Relaxed structures from a DFT study of a free-standing 0.75 nm diameter [110] nanowire of TiN (Fm-3m); 14 atoms per repeat

They can include metastable forms, forms that only their symmetry keeps from distorting, and reference structures, such as a clean host or a free molecule. Many lattices were held, and may come from another functional.

A wire (7 N and 7 Ti atoms), relaxed in PBEsol:
14
Lattice="2.9943 0 0 0 18.5 0 0 -9.25 16.0215" pbc="T F F"
N 0 4.365 4.679
Ti 1.497 3.677 5.619
Ti 0 6.028 5.815
N 0 2.538 6.883
N 1.497 5.247 6.89
N 0 7.579 6.944
Ti 1.497 2.001 8.01
Ti 1.497 6.909 8.014
Ti 0 4.371 8.127
N 1.497 3.495 9.336
N 0 6.175 9.353
Ti 0 2.832 10.52
Ti 1.497 5.169 10.454
N 0 4.364 11.506

A wire (7 N and 7 Ti atoms), relaxed in r2SCAN:
14
Lattice="2.9943 0 0 0 18.5 0 0 -9.25 16.0215" pbc="T F F"
N 2.994 4.368 4.659
Ti 1.497 3.667 5.595
Ti 0 6.053 5.785
N 0 2.529 6.875
N 1.497 5.253 6.884
N 2.994 7.599 6.936
Ti 1.497 1.975 8.022
Ti 1.497 6.931 8.014
Ti 0 4.368 8.122
N 1.497 3.495 9.348
N 0 6.179 9.351
Ti 0 2.802 10.542
Ti 1.497 5.165 10.49
N 0 4.366 11.526

A wire (7 N and 7 Ti atoms, net moment 2.4 μB), relaxed in r2SCAN:
14
Lattice="2.9943 0 0 0 18.5 0 0 -9.25 16.0215" pbc="T F F"
N 2.994 4.371 4.68
Ti 1.497 3.669 5.619
Ti 0 6.111 5.719
N 0 2.557 6.864
N 1.497 5.251 6.878
N 2.994 7.592 6.959
Ti 1.497 1.928 8.011
Ti 1.497 6.917 8.005
Ti 0 4.342 8.133
N 0 6.166 9.35
N 1.497 3.487 9.362
Ti 1.498 5.171 10.481
Ti 0 2.81 10.561
N 0.001 4.377 11.527
